Relaxed crystal structures

CoS2 (Pa-3), relaxed in PBE:
{"group": "Pa-3", "cell": {"a": 5.507}, "sites": [["Co", "4a", 0, 0, 0], ["S", "8c", 0.3874, 0.3874, 0.3874]]}

Cs3CoCl5 (I4/mcm), relaxed in PBE:
{"group": "I4/mcm", "cell": {"a": 9.459, "c": 14.658}, "sites": [["Cs", "4a", 0, 0, 0.25], ["Cs", "8h", 0.6683, 0.1683, 0], ["Co", "4b", 0, 0.5, 0.25], ["Cl", "4c", 0, 0, 0], ["Cl", "16l", 0.1355, 0.6355, 0.158]]}

Cs3CoBr5 (I4/mcm), relaxed in PBE:
{"group": "I4/mcm", "cell": {"a": 9.897, "c": 15.302}, "sites": [["Cs", "4a", 0, 0, 0.25], ["Cs", "8h", 0.6649, 0.1649, 0], ["Co", "4b", 0, 0.5, 0.25], ["Br", "4c", 0, 0, 0], ["Br", "16l", 0.1378, 0.6378, 0.1568]]}

Cs3CoI5 (I4/mcm), relaxed in PBE:
{"group": "I4/mcm", "cell": {"a": 10.531, "c": 16.256}, "sites": [["Cs", "4a", 0, 0, 0.25], ["Cs", "8h", 0.6611, 0.1611, 0], ["Co", "4b", 0, 0.5, 0.25], ["I", "4c", 0, 0, 0], ["I", "16l", 0.1397, 0.6397, 0.1559]]}

Cs3CoI5 (P-43m), relaxed in PBE:
{"group": "P-43m", "cell": {"a": 8.088}, "sites": [["Co", "1a", 0, 0, 0], ["I", "1b", 0.5, 0.5, 0.5], ["Cs", "3c", 0, 0.5, 0.5], ["I", "4e", 0.1847, 0.1847, 0.1847]]}

CsCoHfI7 (R3m), relaxed in PBE:
{"group": "R3m", "cell": {"a": 8.312, "c": 21.936}, "sites": [["Hf", "3a", 0, 0, 0], ["Cs", "3a", 0, 0, 0.2252], ["Co", "3a", 0, 0, 0.6236], ["I", "3a", 0, 0, 0.7361], ["I", "9b", 0.8375, 0.1625, 0.9098], ["I", "9b", 0.1638, 0.8362, 0.0629]]}

Cs3CoI5 (P63mc), relaxed in PBE:
{"group": "P6_3mc", "cell": {"a": 11.729, "c": 8.912}, "sites": [["I", "2a", 0, 0, 0], ["Cs", "6c", 0.1562, 0.8438, 0.251], ["I", "6c", 0.2131, 0.7869, 0.6828], ["Co", "2b", "1/3", "2/3", 0.7802], ["I", "2b", "1/3", "2/3", 0.0726]]}

Cs3CoI5 (Fm-3m), relaxed in PBE:
{"group": "Fm-3m", "cell": {"a": 16.27}, "sites": [["I", "4a", 0, 0, 0], ["I", "4b", 0.5, 0.5, 0.5], ["Co", "8c", 0.25, 0.25, 0.25], ["Cs", "24e", 0.2431, 0, 0], ["I", "32f", 0.1583, 0.1583, 0.1583]]}

Cs3CoI5 (P63), relaxed in PBE:
{"group": "P6_3", "cell": {"a": 11.044, "c": 9.173}, "sites": [["I", "2a", 0, 0, 0], ["Cs", "6c", 0.068, 0.7546, 0.2527], ["I", "6c", 0.1086, 0.6597, 0.6747], ["Co", "2b", "1/3", "2/3", 0.769], ["I", "2b", "1/3", "2/3", 0.051]]}
